Relaxed surfaces of Zr5Ga3C (P63/mcm)

Miller indices refer to the conventional cell with roughly a = 8.2 Å, c = 5.7 Å. A slab's termination, or an adsorbate's site, needn't be the most stable one. Unless it was free, the lattice is the bulk crystal's, which may come from another functional.

A (10-10) slab with Ga6Zr10 beyond the crystal's formula (6 C, 24 Ga and 40 Zr atoms), relaxed in r2SCAN:
70
Lattice="8.1554 0 0 0 11.416 0 0 0 27.7058" pbc="T T F"
Ga 5.779 1.487 7.531
Ga 2.376 9.929 7.531
Ga 2.394 4.276 7.569
Ga 5.762 7.14 7.569
Zr 0 0 7.966
Zr 0 5.708 7.955
Zr 0.014 2.85 8.118
Zr 8.142 8.566 8.118
Zr 3.164 1.406 8.73
Zr 5.031 4.163 8.687
Zr 3.125 7.253 8.687
Zr 4.991 10.01 8.73
C 4.078 0 10.306
Zr 5.936 1.415 10.339
C 4.09 2.946 10.318
Zr 2.18 4.188 10.33
Ga 7.309 4.383 10.348
Ga 0.846 7.033 10.348
Zr 5.975 7.228 10.33
C 4.065 8.47 10.318
Zr 2.22 10.001 10.339
Ga 0.846 1.344 10.353
Ga 7.309 10.072 10.353
Zr 3.168 1.414 11.934
Zr 4.987 10.002 11.934
Zr 5.038 4.194 11.976
Zr 3.117 7.222 11.976
Zr 0.036 2.851 12.65
Zr 8.12 8.565 12.65
Zr 0 0 12.749
Zr 0 5.708 12.747
Ga 5.709 1.464 13.144
Ga 2.462 4.283 13.113
Ga 5.694 7.133 13.113
Ga 2.446 9.952 13.144
Ga 1.616 1.425 14.593
Ga 6.524 4.244 14.562
Ga 1.631 7.172 14.562
Ga 6.539 9.991 14.593
Zr 4.078 0 14.959
Zr 4.078 5.708 14.957
Zr 4.042 2.857 15.056
Zr 4.113 8.559 15.056
Zr 7.195 1.514 15.73
Zr 0.96 9.902 15.73
Zr 0.91 4.294 15.772
Zr 7.246 7.122 15.772
Ga 4.924 1.325 17.358
Zr 1.898 1.52 17.376
C 8.143 2.762 17.388
Zr 6.297 4.293 17.367
Ga 3.232 4.364 17.353
C 0 5.708 17.4
Zr 1.858 7.123 17.367
Ga 4.924 7.052 17.353
C 0.013 8.654 17.388
Zr 6.258 9.896 17.376
Ga 3.231 10.091 17.358
Zr 7.202 1.545 19.019
Zr 0.913 4.302 18.976
Zr 7.242 7.114 18.976
Zr 0.953 9.871 19.019
Zr 4.064 2.858 19.588
Zr 4.091 8.558 19.588
Zr 4.078 5.708 19.74
Zr 4.078 0 19.75
Ga 1.684 1.432 20.136
Ga 6.471 9.984 20.136
Ga 6.454 4.221 20.175
Ga 1.701 7.195 20.175

A (10-10) slab (4 C, 12 Ga and 20 Zr atoms), relaxed in r2SCAN:
36
Lattice="5.708 0 0 0 8.1554 0 0 0 27.7058" pbc="T T F"
Ga 1.427 2.375 7.523
Ga 4.281 5.781 7.523
Zr 0 0 8.025
Zr 2.854 0 8.025
Zr 4.281 3.17 8.748
Zr 1.427 4.985 8.748
Ga 4.281 0.842 10.339
Zr 1.427 2.225 10.338
C 0 4.078 10.307
C 2.854 4.078 10.307
Zr 4.281 5.931 10.338
Ga 1.427 7.314 10.339
Zr 4.281 3.171 11.917
Zr 1.427 4.984 11.917
Zr 0 0 12.683
Zr 2.854 0 12.683
Ga 1.427 2.45 13.145
Ga 4.281 5.706 13.145
Ga 4.281 1.628 14.56
Ga 1.427 6.527 14.56
Zr 0 4.078 15.022
Zr 2.854 4.078 15.022
Zr 1.427 0.907 15.788
Zr 4.281 7.249 15.788
C 0 0 17.398
C 2.854 0 17.398
Zr 4.281 1.853 17.368
Ga 1.427 3.236 17.366
Ga 4.281 4.919 17.366
Zr 1.427 6.302 17.368
Zr 1.427 0.908 18.957
Zr 4.281 7.248 18.957
Zr 0 4.078 19.681
Zr 2.854 4.078 19.681
Ga 4.281 1.703 20.183
Ga 1.427 6.452 20.183

A (10-10) slab with Ga6Zr10 beyond the crystal's formula (2 C, 12 Ga and 20 Zr atoms), relaxed in r2SCAN:
34
Lattice="5.708 0 0 0 8.1554 0 0 0 27.7058" pbc="T T F"
Ga 1.425 2.393 7.571
Ga 4.283 5.763 7.571
Zr 2.854 0 8.018
Zr 0 0 8.107
Zr 4.373 3.136 8.687
Zr 1.335 5.019 8.687
Zr 1.372 2.181 10.332
C 0 4.078 10.327
Zr 4.336 5.975 10.332
Ga 4.221 0.86 10.363
Ga 1.487 7.295 10.363
Zr 4.36 3.128 11.989
Zr 1.348 5.027 11.989
Zr 0 0 12.676
Zr 2.854 0 12.722
Ga 1.447 2.459 13.12
Ga 4.261 5.696 13.12
Ga 4.301 1.619 14.586
Ga 1.407 6.537 14.586
Zr 0 4.078 14.984
Zr 2.854 4.078 15.03
Zr 1.506 0.95 15.716
Zr 4.202 7.206 15.716
Ga 1.367 3.217 17.343
Ga 4.341 4.938 17.343
C 2.854 0 17.378
Zr 4.226 1.897 17.374
Zr 1.482 6.258 17.374
Zr 1.519 0.942 19.019
Zr 4.189 7.214 19.019
Zr 2.854 4.078 19.599
Zr 0 4.078 19.687
Ga 4.279 1.685 20.134
Ga 1.429 6.47 20.134

A (10-10) slab with CGaZr5 beyond the crystal's formula (8 C, 22 Ga and 40 Zr atoms), relaxed in r2SCAN:
70
Lattice="8.1554 0 0 0 11.416 0 0 0 27.7058" pbc="T T F"
Ga 5.79 1.343 7.518
Ga 5.79 7.202 7.525
Ga 2.382 9.985 7.555
Zr 0.02 0.013 8.104
Zr 8.12 2.793 8.061
Zr 8.129 5.764 8.061
Zr 0.019 8.544 8.096
Zr 3.183 1.321 8.784
Zr 5.013 4.284 8.75
Zr 3.187 7.236 8.789
Zr 5.011 9.985 8.753
C 4.04 2.856 10.22
C 4.044 5.706 10.229
Zr 5.933 1.432 10.332
Zr 2.202 4.281 10.278
Ga 7.302 4.286 10.333
Zr 5.938 7.128 10.341
C 4.095 8.568 10.346
C 4.092 11.404 10.339
Ga 0.855 1.438 10.37
Ga 0.86 7.126 10.368
Zr 2.222 9.985 10.376
Ga 7.316 9.978 10.383
Zr 3.169 1.435 11.928
Zr 4.964 4.279 11.89
Zr 3.177 7.124 11.938
Zr 4.99 9.989 11.943
Zr 8.142 0.003 12.693
Zr 0.003 2.872 12.686
Zr 0.029 5.704 12.695
Zr 0.014 8.545 12.706
Ga 5.704 1.454 13.126
Ga 2.458 4.271 13.094
Ga 5.721 7.104 13.149
Ga 2.443 10.001 13.166
Ga 1.635 1.415 14.54
Ga 6.512 4.312 14.557
Ga 1.62 7.145 14.612
Ga 6.529 9.962 14.58
Zr 4.064 2.871 15
Zr 4.048 5.712 15.011
Zr 4.074 8.544 15.019
Zr 4.091 11.413 15.013
Zr 7.243 1.427 15.763
Zr 0.901 4.292 15.768
Zr 7.269 7.137 15.816
Zr 0.909 9.981 15.778
Zr 1.856 1.431 17.329
Ga 4.917 1.439 17.323
Ga 3.217 4.29 17.337
Ga 3.223 9.978 17.335
C 8.141 0.012 17.366
C 8.138 2.848 17.359
Zr 6.295 4.288 17.365
Zr 1.876 7.135 17.428
Ga 4.932 7.13 17.373
Zr 6.3 9.984 17.374
C 0.034 5.711 17.476
C 0.037 8.56 17.486
Zr 0.891 4.18 18.916
Zr 0.894 10.095 18.921
Zr 7.222 1.431 18.953
Zr 7.22 7.132 18.956
Zr 4.059 2.872 19.61
Zr 4.104 5.652 19.645
Zr 4.113 8.623 19.645
Zr 4.057 11.403 19.602
Ga 1.695 1.431 20.151
Ga 6.443 4.214 20.181
Ga 6.443 10.073 20.188

A (10-10) slab with C2Ga2Zr6 beyond the crystal's formula (8 C, 20 Ga and 36 Zr atoms), relaxed in r2SCAN:
64
Lattice="5.708 0 0 0 16.3107 0 0 0 27.7058" pbc="T T F"
Ga 1.427 2.382 7.532
Ga 4.281 13.929 7.517
Zr 0 0 8.038
Zr 2.854 0 8.038
Zr 4.281 3.078 8.773
Zr 1.427 4.868 8.846
Zr 4.281 11.441 8.83
Zr 1.427 13.235 8.76
C 2.87 4.093 10.281
C 5.692 4.093 10.281
Ga 1.427 7.364 10.291
Ga 4.281 8.943 10.286
C 0.017 12.215 10.265
C 2.837 12.215 10.265
Ga 4.281 0.836 10.368
Zr 1.427 2.189 10.38
Zr 4.281 5.932 10.38
Zr 1.427 10.372 10.354
Zr 4.281 14.122 10.359
Ga 1.427 15.475 10.369
Zr 4.281 3.167 11.921
Zr 1.427 5.016 11.942
Zr 4.281 11.297 11.931
Zr 1.427 13.131 11.909
Zr 2.855 8.151 12.63
Zr 5.707 8.151 12.63
Zr 0.001 0.002 12.716
Zr 2.853 0.002 12.716
Ga 4.281 5.681 13.146
Ga 1.427 10.608 13.117
Ga 4.281 13.854 13.126
Ga 1.427 2.476 13.154
Ga 4.281 1.625 14.589
Ga 1.427 6.552 14.56
Ga 4.281 9.757 14.551
Ga 1.427 14.689 14.58
Zr 2.855 12.231 14.99
Zr 5.707 12.231 14.99
Zr 0.001 4.082 15.075
Zr 2.853 4.082 15.075
Zr 1.427 0.936 15.774
Zr 4.281 7.217 15.763
Zr 1.427 9.066 15.785
Zr 4.281 15.412 15.797
Zr 1.427 6.301 17.326
Zr 4.281 10.044 17.325
Ga 1.427 11.397 17.338
Ga 4.281 13.069 17.337
Zr 1.427 14.421 17.346
C 2.871 0.018 17.441
C 5.691 0.018 17.441
Zr 4.281 1.861 17.352
Ga 1.427 3.29 17.42
Ga 4.281 4.869 17.415
C 0.016 8.14 17.424
C 2.838 8.14 17.424
Zr 1.427 0.792 18.875
Zr 4.281 7.365 18.86
Zr 1.427 9.155 18.933
Zr 4.281 15.309 18.946
Zr 0 12.233 19.668
Zr 2.854 12.233 19.668
Ga 4.281 9.851 20.174
Ga 1.427 14.615 20.189

A (10-10) slab with Ga4Zr10 beyond the crystal's formula (6 C, 22 Ga and 40 Zr atoms), relaxed in r2SCAN:
68
Lattice="8.1554 0 0 0 11.416 0 0 0 27.7058" pbc="T T F"
Ga 5.79 1.508 7.522
Ga 2.388 4.348 7.609
Ga 5.769 7.095 7.563
Zr 8.136 0.054 8.058
Zr 0.027 2.833 8.12
Zr 8.146 5.732 8.11
Zr -0.001 8.502 8.104
Zr 5.041 4.178 8.693
Zr 5.011 9.996 8.744
Zr 3.184 1.503 8.769
Zr 3.175 7.099 8.761
C 4.051 11.41 10.238
Zr 5.947 1.408 10.337
C 4.098 2.949 10.335
Zr 6.003 7.233 10.348
C 4.059 8.473 10.269
Zr 2.195 9.994 10.272
Ga 7.299 10.014 10.342
Ga 0.864 1.382 10.376
Zr 2.178 4.212 10.366
Ga 7.297 4.303 10.389
Ga 0.887 7.11 10.39
Zr 3.171 1.41 11.94
Zr 4.974 10.004 11.915
Zr 5.026 4.206 11.993
Zr 3.13 7.242 12.009
Zr 0.034 2.852 12.689
Zr 0.005 5.719 12.718
Zr 8.146 8.565 12.694
Zr 0.003 11.401 12.706
Ga 5.713 1.424 13.132
Ga 2.458 4.305 13.135
Ga 5.705 7.12 13.123
Ga 2.455 9.993 13.093
Ga 1.62 1.403 14.571
Ga 6.52 4.284 14.574
Ga 1.623 7.131 14.613
Ga 6.528 10.004 14.583
Zr 4.044 2.857 15.017
Zr 4.075 5.723 14.999
Zr 4.087 8.559 15.012
Zr 4.072 11.405 14.987
Zr 7.207 1.502 15.713
Zr 0.948 9.882 15.696
Zr 0.906 4.298 15.766
Zr 7.259 7.121 15.791
Ga 4.936 1.405 17.317
Zr 1.899 1.496 17.34
Ga 3.213 4.326 17.33
Ga 3.191 10.014 17.316
C 8.136 2.759 17.37
Zr 6.286 4.3 17.369
Zr 1.883 7.13 17.434
Ga 4.935 7.11 17.364
C 0.019 8.651 17.437
Zr 6.23 9.891 17.358
C 0.027 5.714 17.468
Zr 0.894 4.205 18.936
Zr 0.903 10.025 18.945
Zr 7.192 1.53 19.013
Zr 7.222 7.128 18.962
Zr 4.051 2.875 19.586
Zr 4.097 5.654 19.648
Zr 4.078 8.622 19.602
Zr 4.087 11.392 19.596
Ga 1.69 1.36 20.097
Ga 6.464 10.029 20.143
Ga 6.443 4.2 20.184

A (10-10) slab with Ga4Zr8 beyond the crystal's formula (2 C, 10 Ga and 18 Zr atoms), relaxed in r2SCAN:
30
Lattice="5.708 0 0 0 8.1554 0 0 0 25.9476" pbc="T T F"
Zr 1.427 1.105 7.863
Zr 4.281 7.051 7.863
Zr 0 4.078 8.34
Zr 2.854 4.078 8.34
Ga 4.281 1.58 8.443
Ga 1.427 6.575 8.443
Ga 1.427 2.493 10.226
Ga 4.281 5.662 10.226
Zr 0 0 10.527
Zr 2.854 0 10.527
Zr 4.281 3.157 11.387
Zr 1.427 4.999 11.387
Ga 4.281 0.791 12.974
Zr 1.427 2.232 12.974
C 0 4.078 12.974
C 2.854 4.078 12.974
Zr 4.281 5.923 12.974
Ga 1.427 7.364 12.974
Zr 4.281 3.157 14.561
Zr 1.427 4.999 14.561
Zr 0 0 15.42
Zr 2.854 0 15.42
Ga 1.427 2.493 15.722
Ga 4.281 5.662 15.722
Ga 4.281 1.58 17.505
Ga 1.427 6.575 17.505
Zr 0 4.078 17.608
Zr 2.854 4.078 17.608
Zr 1.427 1.105 18.085
Zr 4.281 7.051 18.085

A (10-10) slab with Ga8Zr12 beyond the crystal's formula (2 C, 14 Ga and 22 Zr atoms), relaxed in r2SCAN:
38
Lattice="5.708 0 0 0 8.1554 0 0 0 29.1255" pbc="T T F"
Ga 1.427 3.144 7.543
Ga 4.281 5.012 7.543
Zr 4.281 1.944 7.639
Zr 1.427 6.212 7.639
Zr 1.427 0.971 9.175
Zr 4.281 7.184 9.175
Zr 0 4.078 9.793
Zr 2.854 4.078 9.793
Ga 4.281 1.586 10.3
Ga 1.427 6.569 10.3
Ga 1.427 2.461 11.733
Ga 4.281 5.694 11.733
Zr 0 0 12.225
Zr 2.854 0 12.225
Zr 4.281 3.155 12.975
Zr 1.427 5.001 12.975
Ga 4.281 0.834 14.563
Zr 1.427 2.243 14.563
C 0 4.078 14.563
C 2.854 4.078 14.563
Zr 4.281 5.912 14.563
Ga 1.427 7.321 14.563
Zr 4.281 3.155 16.15
Zr 1.427 5.001 16.15
Zr 0 0 16.9
Zr 2.854 0 16.9
Ga 1.427 2.461 17.393
Ga 4.281 5.694 17.393
Ga 4.281 1.586 18.826
Ga 1.427 6.569 18.826
Zr 0 4.078 19.333
Zr 2.854 4.078 19.333
Zr 1.427 0.971 19.95
Zr 4.281 7.184 19.95
Zr 4.281 1.944 21.486
Zr 1.427 6.212 21.486
Ga 1.427 3.144 21.583
Ga 4.281 5.012 21.583

A (10-10) slab with Ga10Zr20 beyond the crystal's formula (4 C, 22 Ga and 40 Zr atoms), relaxed in r2SCAN:
66
Lattice="8.1554 0 0 0 11.416 0 0 0 27.7058" pbc="T T F"
Ga 2.395 9.972 7.55
Ga 2.352 4.199 7.587
Ga 5.777 7.149 7.619
Zr 8.063 2.874 8.076
Zr 0.004 5.662 8.129
Zr 0.024 8.579 8.118
Zr 8.135 11.347 8.096
Zr 3.1 1.268 8.683
Zr 5.004 4.454 8.726
Zr 3.125 7.032 8.694
Zr 5.002 9.97 8.738
C 4.111 0.004 10.255
Ga 0.875 1.45 10.348
Zr 6.035 1.36 10.28
Zr 2.185 4.3 10.332
Zr 2.17 10.043 10.34
Ga 7.275 4.212 10.394
C 4.069 5.709 10.351
Ga 0.872 7.146 10.392
Zr 5.983 7.079 10.371
Ga 7.285 9.974 10.392
Zr 3.167 1.375 11.958
Zr 5.032 4.348 12.014
Zr 3.132 7.058 12.004
Zr 5.036 10.085 12.002
Zr 0.008 0.011 12.706
Zr 0.032 2.833 12.729
Zr 8.149 5.688 12.684
Zr 0.005 8.569 12.704
Ga 5.71 1.457 13.077
Ga 2.462 4.273 13.118
Ga 5.704 7.159 13.14
Ga 2.467 9.987 13.11
Ga 1.632 1.397 14.628
Ga 6.545 4.283 14.595
Ga 1.626 7.112 14.566
Ga 6.54 9.997 14.588
Zr 4.11 0.021 14.977
Zr 4.086 2.843 15
Zr 4.082 5.701 15.002
Zr 4.071 8.582 15.022
Zr 7.244 1.479 15.748
Zr 0.958 4.185 15.704
Zr 7.21 7.212 15.702
Zr 0.955 9.923 15.692
Ga 3.208 4.296 17.314
Ga 4.949 7.124 17.314
Zr 1.906 7.191 17.335
Ga 3.197 10.059 17.312
Ga 4.952 1.404 17.358
Zr 1.957 1.494 17.425
Zr 6.248 4.227 17.365
C 8.147 8.561 17.355
Zr 6.263 9.97 17.374
C 0.033 2.85 17.451
Zr 7.177 1.586 19.022
Zr 0.924 4.3 18.968
Zr 7.203 7.238 19.012
Zr 0.927 9.816 18.98
Zr 4.057 2.923 19.609
Zr 4.102 5.691 19.588
Zr 4.082 8.608 19.576
Zr 3.986 11.396 19.63
Ga 1.7 7.121 20.087
Ga 6.43 10.071 20.119
Ga 6.473 4.298 20.156

A (10-10) slab with Ga18Zr30 beyond the crystal's formula (6 C, 36 Ga and 60 Zr atoms), relaxed in r2SCAN:
102
Lattice="5.708 0 0 0 16.3107 0 0 0 34.7685" pbc="T T F"
Ga 1.404 2.375 7.582
Ga 4.304 5.781 7.582
Ga 1.468 10.623 7.608
Ga 4.24 13.843 7.608
Zr 5.706 8.206 8.006
Zr 0.002 16.26 8.006
Zr 2.872 8.164 8.116
Zr 2.836 16.303 8.116
Zr 4.287 11.217 8.575
Zr 1.421 13.249 8.575
Zr 4.193 3.145 8.689
Zr 1.515 5.01 8.689
Ga 4.346 0.861 10.348
Zr 1.488 2.174 10.333
C 2.854 4.078 10.326
Zr 4.22 5.981 10.333
Ga 1.362 7.294 10.348
Zr 1.448 10.271 10.333
Zr 4.26 14.195 10.333
Ga 4.34 9.069 10.357
Ga 1.368 15.397 10.357
Zr 4.208 3.129 11.984
Zr 1.5 5.027 11.984
Zr 4.287 11.248 12.073
Zr 1.421 13.218 12.073
Zr 2.848 -0.001 12.652
Zr 0.005 8.166 12.709
Zr 2.86 8.156 12.652
Zr 5.703 16.301 12.709
Ga 1.415 2.454 13.122
Ga 4.293 5.702 13.122
Ga 1.444 10.629 13.098
Ga 4.264 13.837 13.098
Ga 4.274 1.62 14.566
Ga 1.434 6.535 14.566
Ga 4.269 9.776 14.579
Ga 1.439 14.69 14.579
Zr 0 4.078 15.002
Zr 2.854 4.078 15.016
Zr 0 12.233 15.009
Zr 2.854 12.233 15.033
Zr 1.421 0.92 15.797
Zr 4.287 7.235 15.797
Zr 1.428 9.075 15.796
Zr 4.28 15.391 15.796
C 0 0 17.384
C 2.854 0 17.384
Zr 4.278 1.834 17.378
Ga 1.412 3.259 17.381
Ga 4.296 4.897 17.381
Zr 1.43 6.321 17.378
C 0 8.155 17.384
C 2.854 8.155 17.384
Zr 4.278 9.99 17.39
Ga 1.412 11.414 17.388
Ga 4.296 13.052 17.388
Zr 1.43 14.477 17.39
Zr 1.428 0.92 18.973
Zr 4.28 7.235 18.973
Zr 1.421 9.075 18.972
Zr 4.287 15.391 18.972
Zr 2.854 4.078 19.735
Zr 0 4.078 19.759
Zr 0 12.233 19.766
Zr 2.854 12.233 19.752
Ga 4.269 1.621 20.189
Ga 1.439 6.535 20.189
Ga 4.274 9.776 20.202
Ga 1.434 14.691 20.202
Ga 1.415 10.609 21.647
Ga 4.293 13.857 21.647
Ga 1.444 2.474 21.67
Ga 4.264 5.682 21.67
Zr 0.005 0.01 22.059
Zr 2.86 0.001 22.116
Zr 5.703 8.145 22.059
Zr 2.848 8.155 22.116
Zr 4.287 3.092 22.696
Zr 1.421 5.063 22.696
Zr 4.208 11.284 22.785
Zr 1.5 13.182 22.785
Ga 4.34 0.914 24.411
Zr 1.448 2.115 24.436
Zr 4.26 6.04 24.436
Ga 1.368 7.241 24.411
Ga 4.346 9.017 24.42
Zr 1.488 10.33 24.435
C 2.854 12.233 24.443
Zr 4.22 14.136 24.435
Ga 1.362 15.449 24.42
Zr 4.193 11.3 26.079
Zr 1.515 13.166 26.079
Zr 4.287 3.062 26.193
Zr 1.421 5.093 26.193
Zr 2.872 0.008 26.653
Zr 2.836 8.147 26.653
Zr 5.706 0.05 26.763
Zr 0.002 8.105 26.763
Ga 1.468 2.468 27.16
Ga 4.24 5.687 27.16
Ga 1.404 10.53 27.186
Ga 4.304 13.936 27.186

A (10-10) slab with C2Ga2Zr6 beyond the crystal's formula (4 C, 8 Ga and 16 Zr atoms), relaxed in r2SCAN:
28
Lattice="5.708 0 0 0 8.1554 0 0 0 25.2406" pbc="T T F"
Zr 4.281 3.193 7.667
Zr 1.427 4.962 7.667
Ga 4.281 0.812 9.096
Zr 1.427 2.192 9.147
C 0 4.078 9.057
C 2.854 4.078 9.057
Zr 4.281 5.963 9.147
Ga 1.427 7.343 9.096
Zr 4.281 3.145 10.716
Zr 1.427 5.01 10.716
Zr 0 0 11.417
Zr 2.854 0 11.417
Ga 1.427 2.472 11.897
Ga 4.281 5.683 11.897
Ga 4.281 1.605 13.343
Ga 1.427 6.55 13.343
Zr 0 4.078 13.823
Zr 2.854 4.078 13.823
Zr 1.427 0.932 14.525
Zr 4.281 7.223 14.525
Zr 4.281 1.885 16.093
Ga 1.427 3.266 16.145
Ga 4.281 4.89 16.145
Zr 1.427 6.27 16.093
C 0 0 16.184
C 2.854 0 16.184
Zr 1.427 0.885 17.574
Zr 4.281 7.271 17.574

A (10-10) slab with C2Zr6 beyond the crystal's formula (8 C, 18 Ga and 36 Zr atoms), relaxed in r2SCAN:
62
Lattice="5.708 0 0 0 16.3107 0 0 0 27.7058" pbc="T T F"
Ga 1.427 2.354 7.542
Zr 0.077 16.279 8.12
Zr 2.777 16.279 8.12
Zr 4.281 3.046 8.78
Zr 1.427 4.842 8.86
Zr 4.281 11.41 8.869
Zr 1.427 13.252 8.851
C 0.006 12.243 10.24
C 2.848 12.243 10.24
C 2.873 4.071 10.291
C 5.689 4.071 10.291
Ga 1.427 7.336 10.28
Ga 4.281 8.963 10.27
Zr 1.427 10.376 10.337
Zr 4.281 14.155 10.327
Ga 4.281 0.828 10.398
Zr 1.427 2.174 10.402
Zr 4.281 5.921 10.367
Ga 1.427 15.469 10.444
Zr 4.281 3.165 11.939
Zr 1.427 5.012 11.948
Zr 4.281 11.305 11.921
Zr 1.427 13.135 11.934
Zr 2.855 8.141 12.614
Zr 5.707 8.141 12.614
Zr 0.001 16.308 12.747
Zr 2.853 16.308 12.747
Ga 4.281 5.679 13.146
Ga 1.427 10.594 13.086
Ga 4.281 13.852 13.094
Ga 1.427 2.475 13.174
Ga 4.281 9.758 14.532
Ga 4.281 1.639 14.619
Ga 1.427 6.554 14.56
Ga 1.427 14.692 14.612
Zr 2.855 12.236 14.959
Zr 5.707 12.236 14.959
Zr 0.001 4.092 15.092
Zr 2.853 4.092 15.092
Zr 1.427 0.928 15.785
Zr 4.281 7.221 15.757
Zr 1.427 9.068 15.767
Zr 4.281 15.409 15.771
Zr 1.427 6.312 17.339
Zr 4.281 10.059 17.304
Ga 1.427 11.405 17.308
Ga 4.281 13.074 17.262
Zr 4.281 1.857 17.369
Ga 1.427 3.271 17.435
Ga 4.281 4.897 17.426
C 0.019 8.162 17.415
C 2.835 8.162 17.415
Zr 1.427 14.389 17.378
C 2.86 16.301 17.466
C 5.702 16.301 17.466
Zr 1.427 0.823 18.837
Zr 4.281 7.391 18.846
Zr 1.427 9.187 18.926
Zr 4.281 15.292 18.855
Zr 2.931 12.264 19.586
Zr 5.631 12.264 19.586
Ga 4.281 9.879 20.164
